Relaxed structures: Fm-3m MgO(100) on I4/mmm Sr4P2O(101)

9 cells of MgO(100) on 2 of Sr4P2O(101), with [011] along [1-1-1]; the film is strained by +4.1% and −2.6% in the plane and −0.3% along its normal. The learned potential PET-MAD placed the film on the substrate, for up to three pairs of terminations. DFT then relaxed up to 6 Å on each side of the interface, with the rest of the substrate held and the rest of the film rigid, and the same atoms of each slab alone.

The interface (81 Mg, 91 O, 20 P and 40 Sr atoms), relaxed in r2SCAN+rVV10:
232
Lattice="2.398 8.3265 0 -9.592 0 0 0 0 53.76" pbc="T T F"
Sr -7.199 6.709 6.518
Sr -2.403 6.709 6.518
O -4.801 7.309 6.669
O -0.005 7.309 6.669
Sr -7.2 1.104 7.8
Sr -2.404 1.104 7.8
P -7.194 4.094 8.418
P -2.398 4.094 8.418
Sr -4.796 5.967 8.715
Sr 0 5.967 8.715
P -7.199 8.296 9.436
P -2.403 8.296 9.436
Sr -4.798 2.881 10.421
Sr -0.002 2.881 10.421
Sr -7.194 5.599 11.139
O -4.796 5.609 11.14
Sr -2.399 5.599 11.139
O 0 5.609 11.14
Sr -4.796 8.198 11.928
Sr 0 8.198 11.928
P -7.194 2.771 12.801
P -2.398 2.771 12.801
Sr -4.796 4.834 13.421
Sr 0 4.834 13.421
P -7.194 6.898 14.042
P -2.398 6.898 14.042
Sr -4.796 1.471 14.914
Sr 0 1.471 14.914
Sr -7.194 4.144 15.717
O -4.796 4.144 15.717
Sr -2.398 4.144 15.717
O 0 4.144 15.717
Sr -4.796 6.816 16.521
Sr 0 6.816 16.521
P -7.194 1.39 17.393
P -2.398 1.39 17.393
Sr -4.796 3.453 18.014
Sr 0 3.453 18.014
P -7.194 5.516 18.634
P -2.398 5.516 18.634
Sr -4.796 0.09 19.506
Sr 0 0.09 19.506
Sr -7.194 2.762 20.31
O -4.796 2.762 20.31
Sr -2.398 2.762 20.31
O 0 2.762 20.31
Sr -4.796 5.435 21.114
Sr 0 5.435 21.114
P -7.194 0.008 21.986
P -2.398 0.008 21.986
Sr -4.796 2.072 22.607
Sr 0 2.072 22.607
P -7.195 4.184 23.168
P -2.407 4.18 23.162
Sr -2.397 7.119 24.05
Sr -7.209 7.132 24.08
Sr -7.205 1.352 24.892
Sr -2.395 1.374 24.944
O -4.802 1.429 24.991
O -0.003 1.438 24.974
Sr -0.014 4.056 25.424
Sr -4.846 4.082 25.506
P -0.081 6.999 26.44
P -4.866 7.043 26.537
Sr -4.843 1.002 27.387
P -7.175 2.997 27.438
Sr 0.081 1.123 27.482
P -2.348 2.942 27.524
Sr -2.4 5.738 27.882
Sr -7.385 5.856 27.919
Mg -7.422 2.577 30.112
O 0.239 1.561 30.343
Mg -0.862 3.437 30.331
O -1.92 5.365 30.409
O 1.906 7.108 30.358
O -6.356 0.67 30.501
Mg -1.686 0.734 30.523
O 1.053 4.44 30.481
Mg -5.818 8.065 30.533
O -1.11 8.092 30.52
O -5.586 3.451 30.636
Mg -3.752 4.318 30.58
O -4.793 6.209 30.569
Mg -0.011 6.248 30.554
Mg -4.536 1.647 30.678
O -2.702 2.525 30.697
Mg -6.6 5.231 30.716
Mg -2.979 7.199 30.674
Mg -6.443 0.73 32.635
O -1.581 0.656 32.615
Mg 0.272 1.631 32.555
O -0.799 3.464 32.608
Mg 1.046 4.344 32.591
Mg -1.864 5.286 32.63
O -0.011 6.242 32.611
Mg 1.858 7.166 32.634
O -5.879 8.085 32.606
O -4.549 1.591 32.7
O -7.489 2.532 32.657
Mg -2.652 2.54 32.677
Mg -5.625 3.432 32.675
O -3.732 4.395 32.674
O -6.683 5.321 32.684
Mg -4.791 6.225 32.673
O -2.935 7.156 32.671
Mg -1.071 8.088 32.657
O -6.415 0.679 34.738
Mg -1.594 0.679 34.73
Mg -4.544 1.603 34.746
O 0.251 1.605 34.727
Mg -7.487 2.535 34.73
O -2.664 2.527 34.74
O -5.607 3.459 34.747
Mg -0.796 3.453 34.726
Mg -3.737 4.384 34.739
O 1.049 4.388 34.733
Mg -6.681 5.308 34.744
O -1.867 5.306 34.731
O -4.81 6.239 34.742
Mg -0.006 6.226 34.729
Mg -2.94 7.162 34.737
O 1.855 7.16 34.731
Mg -5.878 8.094 34.729
O -1.065 8.08 34.737
Mg -6.405 0.682 36.825
O -1.609 0.682 36.825
O -4.54 1.607 36.825
Mg 0.256 1.607 36.825
O -7.47 2.532 36.825
Mg -2.674 2.532 36.825
Mg -5.605 3.458 36.825
O -0.809 3.458 36.825
O -3.74 4.383 36.825
Mg 1.056 4.383 36.825
O -6.671 5.308 36.825
Mg -1.875 5.308 36.825
Mg -4.806 6.233 36.825
O -0.01 6.233 36.825
O -2.941 7.158 36.825
Mg 1.855 7.158 36.825
O -5.872 8.083 36.825
Mg -1.076 8.083 36.825
O -6.405 0.682 38.912
Mg -1.609 0.682 38.912
Mg -4.54 1.607 38.912
O 0.256 1.607 38.912
Mg -7.47 2.532 38.912
O -2.674 2.532 38.912
O -5.605 3.458 38.912
Mg -0.809 3.458 38.912
Mg -3.74 4.383 38.912
O 1.056 4.383 38.912
Mg -6.671 5.308 38.912
O -1.875 5.308 38.912
O -4.806 6.233 38.912
Mg -0.01 6.233 38.912
Mg -2.941 7.158 38.912
O 1.855 7.158 38.912
Mg -5.872 8.083 38.912
O -1.076 8.083 38.912
Mg -6.405 0.682 40.999
O -1.609 0.682 40.999
O -4.54 1.607 40.999
Mg 0.256 1.607 40.999
O -7.47 2.532 40.999
Mg -2.674 2.532 40.999
Mg -5.605 3.458 40.999
O -0.809 3.458 40.999
O -3.74 4.383 40.999
Mg 1.056 4.383 40.999
O -6.671 5.308 40.999
Mg -1.875 5.308 40.999
Mg -4.806 6.233 40.999
O -0.01 6.233 40.999
O -2.941 7.158 40.999
Mg 1.855 7.158 40.999
O -5.872 8.083 40.999
Mg -1.076 8.083 40.999
O -6.406 0.682 43.072
Mg -1.611 0.683 43.088
Mg -4.541 1.608 43.088
O 0.255 1.607 43.072
Mg -7.472 2.534 43.088
O -2.676 2.532 43.072
O -5.607 3.457 43.072
Mg -0.811 3.459 43.088
Mg -3.742 4.384 43.088
O 1.054 4.383 43.072
Mg -6.673 5.309 43.088
O -1.877 5.308 43.072
O -4.807 6.233 43.072
Mg -0.012 6.234 43.088
Mg -2.943 7.159 43.088
O 1.854 7.158 43.072
Mg -5.874 8.085 43.088
O -1.077 8.083 43.072
Mg -6.407 0.683 45.174
O -1.611 0.682 45.156
O -4.542 1.607 45.156
Mg 0.254 1.608 45.174
O -7.473 2.533 45.156
Mg -2.676 2.534 45.174
Mg -5.607 3.459 45.174
O -0.812 3.458 45.156
O -3.743 4.383 45.156
Mg 1.054 4.384 45.174
O -6.673 5.308 45.156
Mg -1.877 5.309 45.174
Mg -4.808 6.234 45.174
O -0.012 6.233 45.156
O -2.943 7.159 45.156
Mg 1.853 7.159 45.174
O -5.874 8.084 45.156
Mg -1.078 8.085 45.174
O -6.406 0.683 47.269
Mg -1.61 0.684 47.251
Mg -4.541 1.609 47.251
O 0.255 1.609 47.269
Mg -7.472 2.534 47.251
O -2.676 2.534 47.269
O -5.606 3.459 47.269
Mg -0.811 3.459 47.251
Mg -3.742 4.384 47.251
O 1.055 4.384 47.269
Mg -6.673 5.309 47.251
O -1.876 5.309 47.269
O -4.807 6.234 47.269
Mg -0.012 6.235 47.251
Mg -2.942 7.16 47.251
O 1.854 7.16 47.269
Mg -5.873 8.085 47.251
O -1.077 8.085 47.269

The strained slab of Fm-3m MgO(100) alone (81 Mg and 81 O atoms), relaxed in r2SCAN+rVV10:
162
Lattice="2.398 8.3265 0 -9.592 0 0 0 0 30.24" pbc="T T F"
O -6.409 0.682 6.739
O 0.252 1.607 6.739
O -2.679 2.532 6.739
O -5.61 3.457 6.739
O 1.051 4.382 6.739
O -1.879 5.308 6.739
O -4.81 6.233 6.739
O 1.851 7.158 6.739
O -1.08 8.083 6.739
Mg -1.613 0.682 6.781
Mg -4.544 1.607 6.781
Mg -7.475 2.532 6.781
Mg -0.814 3.457 6.781
Mg -3.745 4.382 6.781
Mg -6.676 5.307 6.781
Mg -0.014 6.233 6.781
Mg -2.945 7.158 6.781
Mg -5.876 8.083 6.781
Mg -6.409 0.682 8.849
Mg 0.252 1.607 8.849
Mg -2.679 2.532 8.849
Mg -5.61 3.457 8.849
Mg 1.051 4.382 8.849
Mg -1.88 5.307 8.849
Mg -4.81 6.233 8.849
Mg 1.851 7.158 8.849
Mg -1.08 8.083 8.849
O -1.613 0.682 8.856
O -4.544 1.607 8.856
O -7.475 2.532 8.856
O -0.814 3.457 8.856
O -3.745 4.382 8.856
O -6.676 5.307 8.856
O -0.014 6.232 8.856
O -2.945 7.158 8.856
O -5.876 8.083 8.856
O -6.409 0.681 10.943
Mg -1.613 0.682 10.944
Mg -4.544 1.607 10.944
O 0.252 1.607 10.943
Mg -7.475 2.532 10.944
O -2.679 2.532 10.943
O -5.61 3.457 10.943
Mg -0.814 3.457 10.944
Mg -3.744 4.382 10.944
O 1.051 4.382 10.943
Mg -6.675 5.307 10.944
O -1.879 5.307 10.943
O -4.81 6.232 10.943
Mg -0.014 6.232 10.944
Mg -2.945 7.158 10.944
O 1.851 7.158 10.943
Mg -5.876 8.083 10.944
O -1.08 8.083 10.943
Mg -6.409 0.681 13.033
O -1.613 0.681 13.033
O -4.544 1.607 13.033
Mg 0.252 1.607 13.033
O -7.475 2.532 13.033
Mg -2.679 2.532 13.033
Mg -5.61 3.457 13.033
O -0.814 3.457 13.033
O -3.744 4.382 13.033
Mg 1.052 4.382 13.033
O -6.675 5.307 13.033
Mg -1.879 5.307 13.033
Mg -4.81 6.232 13.033
O -0.014 6.232 13.033
O -2.945 7.157 13.033
Mg 1.851 7.157 13.033
O -5.876 8.083 13.033
Mg -1.08 8.083 13.033
O -6.409 0.681 15.12
Mg -1.613 0.681 15.12
Mg -4.544 1.607 15.12
O 0.252 1.607 15.12
Mg -7.475 2.532 15.12
O -2.679 2.532 15.12
O -5.61 3.457 15.12
Mg -0.814 3.457 15.12
Mg -3.744 4.382 15.12
O 1.052 4.382 15.12
Mg -6.675 5.307 15.12
O -1.879 5.307 15.12
O -4.81 6.232 15.12
Mg -0.014 6.232 15.12
Mg -2.945 7.157 15.12
O 1.851 7.157 15.12
Mg -5.876 8.083 15.12
O -1.08 8.083 15.12
Mg -6.409 0.681 17.207
O -1.613 0.681 17.207
O -4.544 1.607 17.207
Mg 0.252 1.607 17.207
O -7.475 2.532 17.207
Mg -2.679 2.532 17.207
Mg -5.61 3.457 17.207
O -0.814 3.457 17.207
O -3.744 4.382 17.207
Mg 1.052 4.382 17.207
O -6.675 5.307 17.207
Mg -1.879 5.307 17.207
Mg -4.81 6.232 17.207
O -0.014 6.232 17.207
O -2.945 7.157 17.207
Mg 1.851 7.157 17.207
O -5.876 8.083 17.207
Mg -1.08 8.083 17.207
O -6.41 0.681 19.28
Mg -1.615 0.683 19.296
Mg -4.546 1.608 19.296
O 0.251 1.606 19.28
Mg -7.477 2.533 19.296
O -2.68 2.531 19.28
O -5.611 3.457 19.28
Mg -0.816 3.458 19.296
Mg -3.746 4.383 19.296
O 1.05 4.382 19.28
Mg -6.677 5.308 19.296
O -1.881 5.307 19.28
O -4.812 6.232 19.28
Mg -0.016 6.234 19.296
Mg -2.947 7.159 19.296
O 1.849 7.157 19.28
Mg -5.878 8.084 19.296
O -1.081 8.082 19.28
Mg -6.411 0.682 21.381
O -1.615 0.682 21.363
O -4.546 1.607 21.363
Mg 0.25 1.608 21.381
O -7.477 2.532 21.363
Mg -2.681 2.533 21.381
Mg -5.612 3.458 21.381
O -0.816 3.457 21.363
O -3.747 4.382 21.363
Mg 1.05 4.383 21.381
O -6.678 5.308 21.363
Mg -1.881 5.308 21.381
Mg -4.812 6.234 21.381
O -0.017 6.233 21.363
O -2.947 7.158 21.363
Mg 1.849 7.159 21.381
O -5.878 8.083 21.363
Mg -1.082 8.084 21.381
O -6.41 0.683 23.477
Mg -1.615 0.683 23.459
Mg -4.545 1.608 23.459
O 0.251 1.608 23.477
Mg -7.476 2.533 23.459
O -2.68 2.533 23.477
O -5.611 3.458 23.477
Mg -0.815 3.458 23.459
Mg -3.746 4.384 23.459
O 1.05 4.383 23.477
Mg -6.677 5.309 23.459
O -1.881 5.309 23.477
O -4.811 6.234 23.477
Mg -0.016 6.234 23.459
Mg -2.947 7.159 23.459
O 1.85 7.159 23.477
Mg -5.878 8.084 23.459
O -1.081 8.084 23.477

The interface (81 Mg, 91 O, 20 P and 40 Sr atoms), relaxed in r2SCAN+rVV10:
232
Lattice="2.398 8.3265 0 -9.592 0 0 0 0 53.76" pbc="T T F"
Sr -7.208 1.209 6.541
Sr -2.412 1.209 6.541
P -7.193 3.919 7.227
P -2.397 3.919 7.227
Sr -4.794 5.806 7.17
Sr 0.002 5.806 7.17
P -7.207 8.236 7.986
P -2.411 8.236 7.986
Sr -4.8 2.813 9.135
Sr -0.004 2.813 9.135
Sr -7.195 5.558 9.721
O -4.797 5.59 9.659
Sr -2.399 5.558 9.721
O -0.001 5.59 9.659
Sr -4.798 8.115 10.481
Sr -0.002 8.115 10.481
P -7.194 2.771 11.403
P -2.398 2.771 11.403
Sr -4.796 4.834 12.024
Sr 0 4.834 12.024
P -7.194 6.898 12.644
P -2.398 6.898 12.644
Sr -4.796 1.471 13.516
Sr 0 1.471 13.516
Sr -7.194 4.144 14.32
O -4.796 4.144 14.32
Sr -2.398 4.144 14.32
O 0 4.144 14.32
Sr -4.796 6.816 15.124
Sr 0 6.816 15.124
P -7.194 1.39 15.996
P -2.398 1.39 15.996
Sr -4.796 3.453 16.617
Sr 0 3.453 16.617
P -7.194 5.516 17.237
P -2.398 5.516 17.237
Sr -4.796 0.09 18.109
Sr 0 0.09 18.109
Sr -7.194 2.762 18.913
O -4.796 2.762 18.913
Sr -2.398 2.762 18.913
O 0 2.762 18.913
Sr -4.796 5.435 19.717
Sr 0 5.435 19.717
P -7.194 0.008 20.589
P -2.398 0.008 20.589
Sr -4.796 2.072 21.209
Sr 0 2.072 21.209
P -7.194 4.135 21.83
P -2.398 4.135 21.83
Sr -7.194 7.035 22.702
Sr -2.398 7.035 22.702
O -4.793 1.245 23.508
Sr -7.186 1.323 23.498
Sr -2.39 1.324 23.475
O 0.014 1.332 23.505
Sr 0.026 4.047 24.178
Sr -4.797 4.025 24.255
P 0.062 6.94 25.167
P -4.796 6.969 25.241
Sr -4.776 0.825 25.892
Sr 0.01 0.999 25.911
P -2.436 2.8 26.123
P -7.135 2.838 26.222
Sr -2.364 5.694 26.817
Sr -7.156 5.845 26.921
Sr -2.378 0.242 27.953
Sr -7.175 0.338 28.062
O -2.23 7.667 28.09
O -7.219 8.12 28.096
Mg -1.899 6.954 30.138
Mg -0.309 0.244 30.233
O -8.084 1.221 30.416
O -1.539 2.169 30.432
O -0.712 4.969 30.406
O 0.068 7.771 30.372
Mg 0.331 3.119 30.461
O -7.381 4.048 30.508
Mg -2.567 4.046 30.507
O -3.664 5.903 30.474
O -5.325 0.412 30.598
Mg -3.446 1.336 30.644
Mg -6.299 2.242 30.614
O -4.448 3.138 30.558
Mg -5.501 4.952 30.583
Mg 1.142 5.878 30.566
O -6.518 6.755 30.568
Mg -4.685 7.676 30.763
O -0.438 0.331 32.58
Mg -8.198 1.273 32.614
O -3.37 1.274 32.636
Mg -1.481 2.166 32.569
O 0.349 3.112 32.571
Mg -7.391 4.048 32.623
O -2.565 4.042 32.598
O -5.499 4.968 32.643
Mg -0.743 5.001 32.564
Mg -3.594 5.879 32.627
O 1.129 5.898 32.604
Mg -6.599 6.82 32.643
O -1.778 6.833 32.616
Mg 0.078 7.747 32.553
Mg -5.23 0.331 32.658
O -6.329 2.209 32.651
Mg -4.443 3.138 32.652
O -4.713 7.739 32.697
O -5.239 0.349 34.722
Mg -0.453 0.344 34.701
O -8.184 1.274 34.709
Mg -3.364 1.265 34.715
Mg -6.316 2.196 34.716
O -1.506 2.193 34.697
O -4.437 3.119 34.715
Mg 0.344 3.124 34.701
Mg -2.563 4.038 34.708
O -7.385 4.051 34.707
Mg -5.507 4.973 34.714
O -0.712 4.966 34.699
O -3.634 5.888 34.715
Mg 1.137 5.899 34.71
O -6.585 6.817 34.716
Mg -1.767 6.819 34.705
Mg -4.711 7.743 34.729
O 0.09 7.746 34.702
Mg -5.241 0.344 36.8
O -0.445 0.344 36.8
Mg -8.172 1.269 36.8
O -3.376 1.269 36.8
O -6.307 2.194 36.8
Mg -1.511 2.194 36.8
Mg -4.442 3.119 36.8
O 0.354 3.119 36.8
Mg -7.373 4.045 36.8
O -2.577 4.045 36.8
O -5.508 4.97 36.8
Mg -0.712 4.97 36.8
Mg -3.643 5.895 36.8
O 1.153 5.895 36.8
Mg -6.573 6.82 36.8
O -1.778 6.82 36.8
O -4.708 7.745 36.8
Mg 0.088 7.745 36.8
O -5.241 0.344 38.888
Mg -0.445 0.344 38.888
O -8.172 1.269 38.888
Mg -3.376 1.269 38.888
Mg -6.307 2.194 38.888
O -1.511 2.194 38.888
O -4.442 3.119 38.888
Mg 0.354 3.119 38.888
O -7.373 4.045 38.888
Mg -2.577 4.045 38.888
Mg -5.508 4.97 38.888
O -0.712 4.97 38.888
O -3.643 5.895 38.888
Mg 1.153 5.895 38.888
O -6.573 6.82 38.888
Mg -1.778 6.82 38.888
Mg -4.708 7.745 38.888
O 0.088 7.745 38.888
Mg -5.241 0.344 40.974
O -0.445 0.344 40.974
Mg -8.172 1.269 40.974
O -3.376 1.269 40.974
O -6.307 2.194 40.974
Mg -1.511 2.194 40.974
Mg -4.442 3.119 40.974
O 0.354 3.119 40.974
Mg -7.373 4.045 40.974
O -2.577 4.045 40.974
O -5.508 4.97 40.974
Mg -0.712 4.97 40.974
Mg -3.643 5.895 40.974
O 1.153 5.895 40.974
Mg -6.573 6.82 40.974
O -1.778 6.82 40.974
O -4.708 7.745 40.974
Mg 0.088 7.745 40.974
O -5.243 0.344 43.047
O -8.174 1.269 43.047
O -1.512 2.194 43.047
O -4.443 3.119 43.047
O -7.374 4.044 43.047
O -0.713 4.97 43.047
O -3.644 5.895 43.047
O -6.575 6.82 43.047
O 0.086 7.745 43.047
Mg -0.447 0.345 43.064
Mg -3.378 1.27 43.064
Mg -6.309 2.195 43.064
Mg 0.352 3.121 43.064
Mg -2.579 4.046 43.064
Mg -5.51 4.971 43.064
Mg 1.151 5.896 43.064
Mg -1.779 6.821 43.064
Mg -4.71 7.746 43.064
Mg -5.243 0.345 45.149
O -0.448 0.344 45.131
Mg -8.174 1.27 45.149
O -3.378 1.269 45.131
O -6.309 2.195 45.131
Mg -1.513 2.195 45.149
Mg -4.444 3.12 45.149
O 0.352 3.12 45.131
Mg -7.375 4.046 45.149
O -2.579 4.045 45.131
O -5.51 4.97 45.131
Mg -0.714 4.971 45.149
Mg -3.645 5.896 45.149
O 1.151 5.895 45.131
Mg -6.575 6.821 45.149
O -1.78 6.82 45.131
O -4.711 7.745 45.131
Mg 0.086 7.746 45.149
O -5.242 0.345 47.245
Mg -0.447 0.345 47.226
O -8.173 1.27 47.245
Mg -3.378 1.271 47.226
Mg -6.309 2.196 47.226
O -1.512 2.196 47.245
O -4.443 3.121 47.245
Mg 0.352 3.121 47.226
O -7.374 4.046 47.245
Mg -2.579 4.046 47.226
Mg -5.509 4.971 47.226
O -0.713 4.971 47.245
O -3.644 5.896 47.245
Mg 1.152 5.896 47.226
O -6.575 6.821 47.245
Mg -1.779 6.822 47.226
Mg -4.71 7.747 47.226
O 0.086 7.747 47.245
